Relaxed surfaces of WO2F2 (Pmc21)

Miller indices refer to the conventional cell with roughly a = 6.5 Å, b = 3.9 Å, c = 7.7 Å. A slab's termination, or an adsorbate's site, needn't be the most stable one. Unless it was free, the lattice is the bulk crystal's, which may come from another functional.

A (100) slab (8 F, 8 O and 4 W atoms), relaxed in r2SCAN+rVV10 with the first 4 atoms held:
20
Lattice="3.8776 0 0 0 7.6695 0 0 0 24.8135" pbc="T T F"
F 3.806 3.58 10.985
F 0.072 7.415 10.985
F 3.806 3.58 13.829
F 0.072 7.415 13.829
F 3.807 3.581 7.369
F 0.071 7.416 7.369
W 3.669 0.01 9.177
O 3.857 1.762 9.179
O 1.954 3.698 9.179
W 0.209 3.845 9.177
O 0.021 5.597 9.179
O 1.924 7.533 9.179
W 3.669 0.01 15.636
O 3.857 1.762 15.634
O 1.954 3.698 15.634
W 0.209 3.845 15.636
O 0.021 5.597 15.634
O 1.924 7.533 15.634
F 3.807 3.581 17.444
F 0.071 7.416 17.444
